Relaxed structures from a DFT study of these cases:
- an O vacancy with added 2 F near the interface of amorphous HfO2 on amorphous InGa3Zn2O8
- an O vacancy near the interface of amorphous HfO2 on amorphous InGa3Zn2O8

They can include metastable forms and reference structures, such as a clean host or a free molecule. Learned potentials proposed many of the starting structures, and made any amorphous part.

A periodic cell (F2Ga30Hf40In10O159Zn20), relaxed in r2SCAN:
261
Lattice="11 0 0 0 11 0 0 0 25.96" pbc="T T T"
O 6.333 8.368 0.012
Ga 0.898 4.838 0.206
O 0.65 1.311 0.347
Ga 1.832 9.338 0.546
O 4.533 5.735 0.742
O 4.277 10.979 0.656
O 0.602 7.993 0.793
O 3.473 8.45 0.909
Zn 4.771 1.877 0.993
O 10.287 5.816 0.952
In 9.736 2.442 1.079
O 7.698 9.952 1.346
Zn 7.287 0.849 1.729
O 1.845 5.487 1.702
O 7.184 5.86 1.723
Zn 7.088 7.96 1.806
In 9.787 9.816 1.837
O 1.03 10.343 1.921
Ga 1.396 1.279 2.111
O 6.229 2.606 2.14
Zn 5.719 4.561 2.099
Ga 4.499 9.764 2.091
O 3.152 2.009 2.167
Ga 0.511 6.758 2.277
O 9.056 7.771 2.329
O 0.583 3.019 2.36
O 9.346 0.865 2.462
Ga 8.899 5.598 2.536
In 3.469 6.754 2.467
O 8.896 3.714 2.551
Zn 2.638 3.816 2.706
O 5.227 8.069 2.861
O 5.755 0.048 2.969
O 1.702 7.855 3.156
O 4.238 4.88 3.379
O 3.335 10.155 3.472
Zn 7.567 2.84 3.636
O 10.587 5.783 3.565
Zn 4.039 0.994 3.707
Ga 1.495 9.662 3.729
Ga 0.151 4.047 3.87
O 1.163 0.749 4.045
O 10.289 9.639 3.983
O 8.165 6.045 4.29
In 10.066 0.788 4.498
In 9.05 7.944 4.49
Ga 6.726 10.642 4.458
O 1.88 4.24 4.558
Ga 5.435 7.883 4.715
O 7.09 8.88 4.68
O 7.984 0.982 4.907
O 3.441 6.875 4.856
O 10.209 2.949 5.006
O 6.586 3.554 5.081
O 3.654 2.006 5.23
Ga 3.442 5.032 5.157
Ga 7.187 5.186 5.541
O 1.597 9.313 5.584
O 5.865 6.429 5.709
O 5.817 0.237 5.943
In 1.877 1.291 6.001
Zn 5.038 2.912 6.142
Ga 2.719 8.001 6.098
O 4.532 8.678 6.319
O 10.798 0.329 6.522
O 9.686 7.905 6.461
Ga 7.398 1.108 6.747
Zn 10.995 9.302 6.674
Ga 10.375 3.393 6.78
O 4.052 4.532 6.836
Ga 4.699 10.368 7.095
O 10.459 5.147 7.237
O 1.002 2.681 7.296
O 7.872 5.176 7.274
O 3.007 0.058 7.367
Zn 5.589 7.202 7.415
O 9.012 2.307 7.527
O 6.24 2.311 7.559
Ga 9.047 6.613 7.614
O 1.97 7.393 7.66
O 8.27 10.732 7.707
Ga 9.88 0.606 8.148
Zn 0.853 5.861 8.226
O 7.333 7.614 8.227
O 0.353 9.815 8.623
O 5.755 10.351 8.576
In 7.619 3.59 8.668
Ga 4.139 4.678 8.772
Ga 7.396 9.401 8.801
O 4.475 6.648 8.892
Ga 2.152 10.389 8.87
Zn 1.676 2.683 9.028
Zn 5.314 1.582 9.141
O 3.671 2.922 9.181
O 10.145 6.881 9.187
Ga 2.75 7.399 9.414
O 3.393 9.162 9.46
O 5.947 4.608 9.603
O 2.283 5.483 9.562
O 1.823 0.816 9.927
O 9.851 1.006 9.951
Ga 10.67 8.69 9.981
O 8.877 9.272 10.037
O 7.042 2.023 10.069
In 6.232 6.627 10.213
O 8.767 4.166 10.432
O 4.502 0.646 10.548
O 6.337 8.832 10.505
O 1.288 7.873 10.603
Ga 4.75 9.858 10.62
Ga 9.478 5.873 10.656
O 1.024 3.188 10.756
Ga 8.276 0.983 10.93
Zn 0.416 0.444 11.111
O 8.072 6.852 11.193
In 3.173 2.024 11.282
Ga 1.741 4.87 11.343
Zn 7.071 3.485 11.531
O 10.925 5.41 11.648
Ga 7.902 8.762 11.627
O 3.377 4.054 11.768
O 10.952 9.597 11.821
O 5.033 6.622 11.919
In 10.16 3.209 12.048
O 7.964 10.644 12.162
O 4.283 9.344 12.322
O 8.252 2.136 12.44
Ga 1.034 8.107 12.521
Ga 4.605 5.031 12.638
O 10.749 1.234 12.714
O 2.027 6.375 12.822
F 5.515 1.016 12.927
O 2.508 1.064 12.992
O 6.033 3.946 13.015
Zn 5.554 8.107 13.131
Zn 9.818 10.529 13.138
O 0.948 3.693 13.367
O 10.466 7.446 13.412
O 7.461 8.317 13.356
Zn 3.372 10.402 13.546
O 9.386 4.506 13.64
Hf 0.164 5.565 13.847
Hf 7.173 0.942 13.94
O 1.954 8.666 14.113
Hf 1.144 1.898 14.222
Zn 8.801 7.429 14.436
O 4.304 5.29 14.481
Hf 3.126 6.978 14.699
O 8.713 10.85 14.73
O 4.899 8.017 14.964
O 7.446 2.584 15.097
Hf 5.816 3.998 15.124
F 4.807 2.141 15.193
O 10.243 2.392 15.215
O 0.471 0.075 15.292
O 1.625 5.74 15.312
O 6.065 10.724 15.346
O 3.158 10.587 15.447
Hf 9.033 4.035 15.629
O 7.229 5.275 15.629
O 2.216 2.531 15.74
O 10.089 5.82 15.671
O 8.046 7.973 16.114
Hf 9.762 0.728 16.157
Hf 1.493 9.517 16.176
Hf 6.228 8.835 16.334
Hf 4.557 0.54 16.503
O 2.68 7.726 16.603
O 10.98 8.077 16.72
Hf 0.673 6.17 17.037
O 0.086 3.949 17.114
O 5.437 4.029 17.121
Hf 1.911 3.094 17.532
O 8.448 4.26 17.611
O 5.532 7.29 17.573
O 10.228 10.325 17.581
O 6.086 1.232 17.721
O 4.882 9.825 17.678
Hf 6.846 5.643 17.781
Hf 9.155 8.482 17.789
O 9.424 1.762 17.907
O 7.504 9.708 17.944
O 2.267 10.113 17.891
O 3.571 1.839 17.987
O 2.281 5.04 18.007
Hf 3.676 8.131 18.41
O 1.011 1.62 18.617
O 8.256 6.843 18.674
Hf 5.381 2.864 18.836
Hf 9.986 3.62 18.823
O 10.761 5.77 18.881
O 1.685 7.611 19.063
Hf 6.593 0.036 19.329
Hf 10.218 0.434 19.281
Hf 2.754 0.432 19.429
O 6.118 4.805 19.459
O 10.13 8.419 19.609
O 3.874 6.517 19.687
O 7.025 2.132 19.875
Hf 1.809 5.7 19.923
O 4.738 0.936 20.056
O 0.867 3.864 20.137
O 3.447 9.458 20.074
O 8.85 4.525 20.209
O 8.489 10.835 20.193
O 0.876 10.727 20.256
O 4.229 3.444 20.43
Hf 9.473 6.473 20.431
O 9.92 2.121 20.479
Hf 0.924 8.744 20.606
O 6.244 9.769 20.981
O 2.417 1.621 21.148
Hf 4.778 5.333 21.158
O 0.409 6.744 21.305
O 8.106 7.673 21.347
Hf 7.697 3.288 21.365
Hf 0.625 2.384 21.51
O 2.69 5.58 21.74
Hf 4.451 9.039 21.87
Hf 8.185 9.616 21.858
Hf 4.273 2.014 22.014
O 6.653 4.892 22.015
O 5.357 7.177 22.03
O 10.327 9.462 21.991
O 2.346 8.406 22.129
O 9.141 5.633 22.431
O 6.277 2.14 22.535
O 4.258 10.956 22.527
O 4.272 3.97 22.905
O 8.74 2.811 23.021
Hf 7.276 6.657 22.952
O 0.506 3.534 23.106
Hf 1.677 6.74 23.093
O 0.465 0.96 23.207
O 7.284 8.683 23.533
O 8.73 10.758 23.534
Hf 10.734 10.173 23.793
Hf 9.658 4.416 23.938
O 3.197 1.709 24.029
O 0.364 8.195 23.971
O 4.32 8.912 24.023
Hf 7.129 2.184 24.441
O 3.149 6.351 24.407
O 0.352 5.787 24.529
O 5.836 5.949 24.483
Hf 3.94 10.849 24.556
O 6.089 0.291 24.697
Hf 1.293 2.191 24.65
O 8.554 6.462 24.708
Hf 4.175 4.471 24.791
O 1.922 10.267 24.933
O 8.066 3.884 25.158
Hf 7.531 9.962 25.177
O 5.442 2.988 25.413
Hf 4.674 7.446 25.372
Hf 10.227 7.354 25.404
O 10.714 3.485 25.526
O 2.36 3.824 25.475
O 9.646 9.402 25.547
Zn 7.221 5.465 25.832
O 8.229 1.228 25.897

A periodic cell (F2Ga30Hf40In10O159Zn20), relaxed in r2SCAN:
261
Lattice="11 0 0 0 11 0 0 0 25.96" pbc="T T T"
O 6.299 8.39 0.016
Ga 0.872 4.844 0.207
O 0.631 1.321 0.366
Ga 1.822 9.345 0.556
O 4.522 5.739 0.733
O 4.28 10.979 0.659
O 0.548 8.04 0.825
O 3.458 8.451 0.913
Zn 4.774 1.878 0.993
O 10.283 5.83 0.955
In 9.731 2.435 1.091
O 7.705 9.951 1.341
Zn 7.291 0.848 1.73
O 1.842 5.502 1.69
O 7.182 5.862 1.723
Zn 7.086 7.966 1.798
In 9.794 9.803 1.838
O 1.045 10.359 1.934
Ga 1.404 1.289 2.121
O 6.233 2.606 2.146
Zn 5.728 4.556 2.09
Ga 4.507 9.766 2.094
O 3.16 2.015 2.17
Ga 0.518 6.769 2.282
O 9.039 7.766 2.347
O 0.591 3.029 2.373
O 9.351 0.855 2.466
Ga 8.898 5.606 2.544
In 3.479 6.751 2.471
O 8.894 3.72 2.55
Zn 2.637 3.826 2.696
O 5.238 8.069 2.856
O 5.773 0.05 2.975
O 1.72 7.856 3.16
O 4.253 4.869 3.367
O 3.354 10.163 3.48
Zn 7.569 2.857 3.64
O 10.597 5.79 3.566
Zn 4.059 1.008 3.709
Ga 1.514 9.666 3.73
Ga 0.168 4.059 3.885
O 10.31 9.633 3.983
O 1.188 0.758 4.055
O 8.185 6.028 4.312
In 10.1 0.787 4.499
In 9.062 7.939 4.503
Ga 6.753 10.649 4.461
O 1.902 4.249 4.559
Ga 5.466 7.865 4.705
O 7.109 8.884 4.683
O 3.484 6.86 4.845
O 8.033 0.968 4.922
O 10.221 2.954 5.011
O 6.619 3.535 5.119
O 3.689 2.01 5.246
Ga 3.481 5.01 5.156
Ga 7.222 5.168 5.582
O 1.621 9.308 5.581
O 5.916 6.434 5.726
O 5.866 0.266 5.949
In 1.913 1.282 6.013
Ga 2.748 7.993 6.075
Zn 5.081 2.877 6.194
O 4.561 8.675 6.294
O 10.841 0.338 6.533
O 9.705 7.913 6.475
Zn 0.025 9.309 6.675
Ga 7.49 1.103 6.758
Ga 10.405 3.391 6.784
O 4.112 4.527 6.83
Ga 4.742 10.36 7.064
O 10.522 5.154 7.202
O 1.039 2.689 7.291
O 7.927 5.145 7.313
O 3.055 0.043 7.362
Zn 5.621 7.234 7.411
O 6.331 2.291 7.598
O 9.08 2.303 7.581
Ga 9.117 6.58 7.612
O 2.022 7.379 7.641
O 8.353 10.745 7.76
Ga 9.975 0.604 8.204
Zn 0.904 5.849 8.231
O 7.375 7.597 8.258
O 5.83 10.3 8.519
O 0.418 9.837 8.619
In 7.676 3.563 8.754
Ga 4.208 4.671 8.771
Ga 7.479 9.391 8.824
O 4.54 6.647 8.896
Ga 2.223 10.401 8.888
Zn 1.7 2.717 9.021
Zn 5.535 1.389 9.115
O 3.719 2.906 9.111
O 10.199 6.847 9.185
Ga 2.81 7.386 9.383
O 3.449 9.151 9.469
O 5.996 4.598 9.617
O 2.335 5.473 9.556
O 1.891 0.843 9.924
O 9.977 1.024 10.021
Ga 10.75 8.707 9.977
O 8.968 9.27 10.046
O 7.155 1.948 10.159
In 6.366 6.636 10.156
O 4.603 0.58 10.495
O 8.8 4.139 10.515
O 6.453 8.885 10.539
O 1.333 7.831 10.557
Ga 9.539 5.845 10.659
Ga 4.809 9.8 10.658
O 1.097 3.209 10.769
Ga 8.41 0.903 11.012
In 3.356 2.072 11.101
Zn 0.544 0.502 11.209
O 8.169 6.865 11.207
Ga 1.817 4.894 11.377
Zn 7.14 3.34 11.703
O 3.49 4.093 11.685
O 10.96 5.373 11.684
Ga 8.021 8.763 11.683
O 0.131 9.641 11.791
O 5.223 6.599 11.884
In 10.303 3.145 12.068
O 4.299 9.229 12.318
O 8.306 10.576 12.281
O 8.413 2.07 12.516
Ga 4.771 5.012 12.54
Ga 1.127 8.121 12.468
F 5.889 0.702 12.824
O 2.053 6.408 12.793
O 2.906 1.11 12.86
O 0.082 1.322 12.923
Zn 5.635 8.059 13.148
O 5.982 3.772 13.153
O 1.197 3.794 13.386
O 10.546 7.495 13.387
O 7.516 8.284 13.389
Zn 10.196 10.451 13.368
Zn 3.49 10.365 13.537
O 9.569 4.295 13.731
Hf 0.159 5.583 13.842
Hf 7.428 0.798 14.051
Hf 1.743 2.07 14.129
O 2.059 8.704 14.066
O 4.219 5.379 14.318
Zn 8.947 7.647 14.518
Hf 3.09 7.024 14.668
O 4.88 7.98 14.948
O 8.779 10.63 14.855
F 5.717 1.951 15.127
O 0.234 10.547 15.055
Hf 5.205 3.935 15.222
O 8.497 2.164 15.302
O 1.582 5.777 15.312
O 6.081 10.56 15.339
O 3.012 10.904 15.346
O 3.162 2.945 15.455
O 6.978 4.96 15.62
O 9.969 5.955 15.595
Hf 8.838 4.186 15.669
O 0.677 1.914 15.845
Hf 9.924 0.834 16.085
Hf 1.475 9.479 16.116
O 7.991 7.864 16.176
Hf 4.62 0.47 16.442
Hf 6.193 8.749 16.351
O 2.66 7.728 16.588
O 10.93 8.105 16.768
O 10.936 4.047 16.946
Hf 0.566 6.167 17.018
Hf 1.857 3.007 17.171
O 5.223 4.032 17.207
O 4.719 9.775 17.534
O 5.454 7.228 17.593
O 9.985 10.405 17.555
O 6.021 1.205 17.737
O 8.4 4.317 17.659
Hf 6.772 5.6 17.849
Hf 9.075 8.513 17.815
O 2.101 10.203 17.841
O 3.485 1.8 17.869
O 9.529 1.854 17.875
O 2.114 4.871 17.982
O 7.337 9.626 18.014
Hf 3.619 8.077 18.413
O 1.034 1.829 18.667
O 8.172 6.84 18.715
Hf 10.041 3.662 18.823
Hf 5.261 2.816 18.871
O 10.714 5.773 18.869
O 1.648 7.575 19.037
Hf 10.148 0.493 19.253
Hf 6.552 0.037 19.366
Hf 2.656 0.503 19.357
O 6.086 4.741 19.5
O 3.815 6.426 19.637
O 10.089 8.41 19.595
O 6.957 2.112 19.874
Hf 1.762 5.658 19.901
O 4.65 0.947 20.018
O 3.405 9.444 20.018
O 8.826 4.517 20.201
O 0.803 10.752 20.189
O 8.455 10.832 20.175
O 0.705 3.955 20.312
Hf 9.429 6.468 20.437
O 9.851 2.126 20.481
O 4.145 3.44 20.453
Hf 0.887 8.755 20.564
O 6.204 9.798 21.004
O 2.352 1.617 21.165
Hf 4.722 5.326 21.187
Hf 7.65 3.299 21.333
O 0.378 6.769 21.288
O 8.073 7.683 21.352
Hf 0.557 2.368 21.527
O 2.65 5.598 21.733
Hf 4.391 9.056 21.85
Hf 8.16 9.622 21.862
Hf 4.201 2.019 22.036
O 6.614 4.904 22.022
O 5.303 7.192 21.997
O 10.305 9.464 21.98
O 2.303 8.431 22.104
O 9.104 5.645 22.438
O 6.219 2.154 22.527
O 4.21 10.964 22.522
O 4.225 3.986 22.918
O 8.697 2.817 22.994
Hf 7.243 6.666 22.953
O 0.467 3.51 23.143
Hf 1.644 6.758 23.078
O 0.433 0.954 23.232
O 7.251 8.695 23.531
O 8.707 10.763 23.527
Hf 10.708 10.167 23.789
Hf 9.635 4.405 23.923
O 3.172 1.713 24.037
O 0.354 8.202 23.98
O 4.288 8.918 24.008
Hf 7.098 2.194 24.422
O 3.115 6.364 24.402
O 0.326 5.791 24.52
O 5.808 5.971 24.476
Hf 3.924 10.853 24.559
O 6.068 0.298 24.684
Hf 1.265 2.192 24.663
O 8.523 6.499 24.714
Hf 4.144 4.486 24.809
O 1.911 10.275 24.946
O 8.03 3.903 25.127
Hf 7.513 9.971 25.176
O 5.418 2.999 25.414
Hf 10.209 7.353 25.405
Hf 4.646 7.462 25.364
O 10.68 3.494 25.54
O 2.335 3.827 25.485
O 9.623 9.405 25.534
Zn 7.202 5.481 25.826
O 8.203 1.244 25.892

A periodic cell (F2Ga30Hf40In10O159Zn20, charge +2), relaxed in r2SCAN:
261
Lattice="11 0 0 0 11 0 0 0 25.96" pbc="T T T"
O 6.344 8.365 0.018
Ga 0.897 4.833 0.208
O 0.635 1.311 0.352
Ga 1.829 9.338 0.547
O 4.541 5.729 0.741
O 4.291 10.978 0.657
O 0.543 8.043 0.839
O 3.469 8.444 0.9
Zn 4.766 1.881 0.985
O 10.291 5.824 0.962
In 9.736 2.434 1.079
O 7.685 9.944 1.347
Zn 7.272 0.835 1.733
O 1.853 5.492 1.696
O 7.191 5.854 1.714
Zn 7.093 7.946 1.788
In 9.812 9.794 1.824
O 1.058 10.356 1.929
Ga 1.402 1.284 2.11
O 6.232 2.602 2.149
Zn 5.717 4.56 2.083
Ga 4.506 9.761 2.086
O 3.158 2.015 2.169
Ga 0.531 6.756 2.285
O 9.007 7.772 2.332
O 0.585 3.023 2.368
O 9.333 0.84 2.451
Ga 8.907 5.592 2.534
In 3.485 6.753 2.458
O 8.888 3.705 2.552
Zn 2.642 3.822 2.707
O 5.242 8.069 2.85
O 5.776 0.053 2.971
O 1.727 7.855 3.155
O 4.25 4.877 3.382
O 3.362 10.153 3.484
Zn 7.57 2.83 3.65
O 10.593 5.788 3.567
Zn 4.046 0.999 3.699
Ga 1.516 9.663 3.726
Ga 0.162 4.051 3.882
O 1.165 0.747 4.048
O 10.294 9.619 3.969
O 8.169 6.027 4.29
In 10.066 0.772 4.485
In 9.035 7.94 4.495
Ga 6.726 10.638 4.476
O 1.894 4.246 4.564
Ga 5.431 7.875 4.71
O 7.082 8.876 4.702
O 7.988 0.982 4.905
O 3.458 6.888 4.856
O 10.22 2.94 5.006
O 6.615 3.518 5.132
O 3.657 1.989 5.239
Ga 3.457 5.046 5.16
Ga 7.192 5.178 5.547
O 1.608 9.325 5.585
O 5.859 6.411 5.698
O 5.827 0.248 5.964
In 1.868 1.274 5.999
Zn 5.029 2.907 6.145
Ga 2.728 8.01 6.099
O 4.543 8.681 6.333
O 10.78 0.317 6.515
O 9.686 7.899 6.46
Ga 7.409 1.139 6.742
Zn 10.996 9.294 6.658
Ga 10.374 3.38 6.78
O 4.051 4.522 6.843
Ga 4.697 10.374 7.098
O 10.456 5.131 7.246
O 0.993 2.652 7.312
O 7.865 5.185 7.287
O 3.007 0.066 7.379
Zn 5.594 7.191 7.401
O 8.99 2.303 7.519
O 6.215 2.314 7.592
Ga 9.055 6.608 7.613
O 1.977 7.391 7.657
O 8.245 10.743 7.714
Ga 9.872 0.592 8.141
Zn 0.868 5.852 8.204
O 7.326 7.623 8.225
O 0.349 9.809 8.616
O 5.725 10.383 8.619
In 7.625 3.6 8.675
Ga 4.144 4.675 8.775
Ga 7.4 9.405 8.796
O 4.486 6.648 8.888
Ga 2.141 10.375 8.864
Zn 1.692 2.644 9.03
Zn 5.312 1.595 9.155
O 3.695 2.892 9.188
O 10.146 6.873 9.187
Ga 2.762 7.391 9.404
O 2.305 5.462 9.543
O 3.393 9.162 9.468
O 5.947 4.604 9.617
O 1.842 0.791 9.947
O 9.852 1.008 9.941
Ga 10.672 8.67 9.965
O 8.883 9.276 10.023
O 7.034 2.009 10.075
In 6.243 6.629 10.197
O 8.774 4.152 10.43
O 6.35 8.83 10.5
O 4.532 0.679 10.582
O 1.295 7.857 10.59
Ga 4.781 9.875 10.555
Ga 9.488 5.858 10.654
O 1.095 3.165 10.771
Ga 8.283 0.961 10.927
Zn 0.407 0.405 11.096
O 8.082 6.846 11.189
In 3.153 2.029 11.326
Ga 1.773 4.878 11.335
Zn 7.082 3.478 11.545
O 10.94 5.371 11.629
Ga 7.929 8.758 11.612
O 3.417 4.069 11.755
O 10.932 9.572 11.812
O 5.016 6.678 11.902
In 10.18 3.19 12.037
O 7.956 10.629 12.165
O 4.35 9.437 12.316
O 8.265 2.126 12.422
Ga 1.026 8.087 12.502
Ga 4.619 5.073 12.637
O 10.757 1.218 12.697
O 2.03 6.357 12.809
F 5.529 1.134 12.899
O 2.509 1.014 13.012
O 6.068 4.021 13.009
Zn 5.566 8.136 13.101
Zn 9.831 10.519 13.16
O 7.468 8.289 13.341
O 0.962 3.661 13.369
O 10.469 7.417 13.399
O 9.399 4.476 13.627
Zn 3.313 10.337 13.579
Hf 0.174 5.535 13.835
Hf 7.154 0.931 13.943
O 1.982 8.678 14.057
Hf 1.133 1.868 14.243
O 4.309 5.311 14.476
Zn 8.814 7.387 14.457
Hf 3.119 6.985 14.704
O 8.692 10.826 14.729
O 4.898 8.046 14.921
O 7.439 2.579 15.082
Hf 5.814 4.004 15.116
F 4.793 2.154 15.194
O 10.238 2.363 15.212
O 0.44 0.041 15.256
O 1.622 5.741 15.304
O 6.031 10.731 15.314
O 3.11 10.587 15.463
Hf 9.029 4.016 15.623
O 7.237 5.271 15.618
O 10.076 5.807 15.645
O 2.207 2.506 15.751
O 8.039 7.969 16.109
Hf 9.741 0.706 16.158
Hf 1.44 9.52 16.231
Hf 6.226 8.845 16.329
Hf 4.536 0.55 16.5
O 2.674 7.755 16.588
O 10.961 8.046 16.714
Hf 0.647 6.138 17.029
O 0.072 3.941 17.102
O 5.438 4.04 17.113
Hf 1.902 3.087 17.54
O 5.526 7.298 17.546
O 8.443 4.253 17.603
O 10.296 10.311 17.561
O 6.071 1.235 17.707
O 4.879 9.831 17.661
Hf 6.848 5.647 17.767
Hf 9.153 8.48 17.788
O 9.411 1.74 17.902
O 7.521 9.739 17.909
O 2.261 10.118 17.906
O 3.563 1.841 17.993
O 2.265 5.039 17.996
Hf 3.671 8.138 18.404
O 1.001 1.62 18.624
O 8.255 6.848 18.667
Hf 5.378 2.872 18.829
Hf 9.975 3.609 18.821
O 10.755 5.766 18.88
O 1.688 7.617 19.067
Hf 6.597 0.048 19.323
Hf 10.227 0.426 19.278
Hf 2.759 0.437 19.447
O 6.114 4.817 19.449
O 10.128 8.425 19.605
O 3.874 6.512 19.67
O 7.024 2.135 19.865
Hf 1.803 5.698 19.916
O 4.742 0.94 20.057
O 0.862 3.862 20.132
O 3.459 9.459 20.069
O 8.843 4.523 20.201
O 8.492 10.83 20.182
O 0.88 10.728 20.266
O 4.231 3.446 20.425
Hf 9.472 6.469 20.43
O 9.916 2.115 20.474
Hf 0.922 8.744 20.612
O 6.248 9.774 20.969
O 2.416 1.628 21.149
Hf 4.783 5.334 21.151
O 0.409 6.741 21.306
O 8.107 7.671 21.344
Hf 7.702 3.282 21.364
Hf 0.619 2.383 21.51
O 2.7 5.59 21.731
Hf 8.186 9.616 21.847
Hf 4.459 9.042 21.865
Hf 4.272 2.016 22.012
O 6.654 4.888 22.008
O 5.359 7.177 22.023
O 10.326 9.453 21.997
O 2.35 8.406 22.128
O 9.14 5.625 22.428
O 6.274 2.146 22.535
O 4.255 10.957 22.524
O 4.269 3.975 22.9
Hf 7.275 6.652 22.944
O 8.739 2.803 23.022
O 0.505 3.533 23.108
Hf 1.677 6.745 23.092
O 0.462 0.96 23.208
O 7.274 8.684 23.527
O 8.724 10.763 23.528
Hf 10.734 10.174 23.794
Hf 9.661 4.409 23.934
O 3.198 1.713 24.031
O 0.379 8.199 23.989
O 4.328 8.913 24.023
Hf 7.123 2.179 24.434
O 3.149 6.35 24.41
O 0.354 5.789 24.535
O 5.837 5.95 24.48
Hf 3.938 10.851 24.553
O 6.086 0.292 24.686
Hf 1.29 2.187 24.651
O 8.554 6.462 24.706
Hf 4.168 4.466 24.79
O 1.921 10.274 24.938
O 8.071 3.87 25.165
Hf 7.529 9.962 25.152
O 5.444 2.989 25.414
Hf 10.225 7.347 25.403
Hf 4.67 7.443 25.359
O 10.711 3.485 25.53
O 2.359 3.82 25.479
O 9.63 9.402 25.541
Zn 7.221 5.453 25.82
O 8.203 1.209 25.92
